Relaxed crystal structures

Fe3Ni3P2 (C2), relaxed in r2SCAN:
{"group": "C2", "cell": {"a": 12.639, "b": 4.437, "c": 8.928, "beta": 134.71}, "sites": [["Fe", "4c", 0.0326, 0, 0.1757], ["Fe", "4c", 0.0772, 0.1934, 0.6849], ["Fe", "4c", 0.1073, 0.7536, 0.5278], ["Ni", "4c", 0.1353, 0.4531, 0.1037], ["Ni", "4c", 0.1687, 0.7139, 0.888], ["Ni", "4c", 0.2204, 0.2351, 0.5539], ["P", "4c", 0.0507, 0.4947, 0.2591], ["P", "4c", 0.2072, 0.9566, 0.1557]]}

NiFe2S3 (R-3c), relaxed in r2SCAN:
{"group": "R-3c", "cell": {"a": 6.138, "c": 16.556}, "sites": [["Fe", "12c", 0, 0, 0.3246], ["Ni", "6b", 0, 0, 0], ["S", "18e", 0.3446, 0, 0.25]]}

FeNi2 (Cmmm), relaxed in r2SCAN:
{"group": "Cmmm", "cell": {"a": 3.519, "b": 10.622, "c": 3.521}, "sites": [["Fe", "4i", 0, 0.1636, 0], ["Ni", "4j", 0, 0.3344, 0.5], ["Ni", "2b", 0.5, 0, 0], ["Ni", "2d", 0, 0, 0.5]]}

Fe2Ni4N (Cmmm), relaxed in r2SCAN:
{"group": "Cmmm", "cell": {"a": 3.707, "b": 10.747, "c": 3.733}, "sites": [["Fe", "4i", 0, 0.1736, 0], ["Ni", "4j", 0, 0.3272, 0.5], ["Ni", "2b", 0.5, 0, 0], ["Ni", "2d", 0, 0, 0.5], ["N", "2c", 0.5, 0, 0.5]]}

Fe2Ni3Zn (Cmmm), relaxed in r2SCAN:
{"group": "Cmmm", "cell": {"a": 3.726, "b": 11.147, "c": 3.329}, "sites": [["Fe", "4i", 0, 0.1648, 0], ["Ni", "4j", 0, 0.3286, 0.5], ["Zn", "2b", 0.5, 0, 0], ["Ni", "2d", 0, 0, 0.5]]}

Fe2Ni4H (Cmmm), relaxed in r2SCAN:
{"group": "Cmmm", "cell": {"a": 3.534, "b": 10.727, "c": 3.591}, "sites": [["Fe", "4i", 0, 0.1673, 0], ["Ni", "4j", 0, 0.3318, 0.5], ["Ni", "2b", 0.5, 0, 0], ["Ni", "2d", 0, 0, 0.5], ["H", "2c", 0.5, 0, 0.5]]}
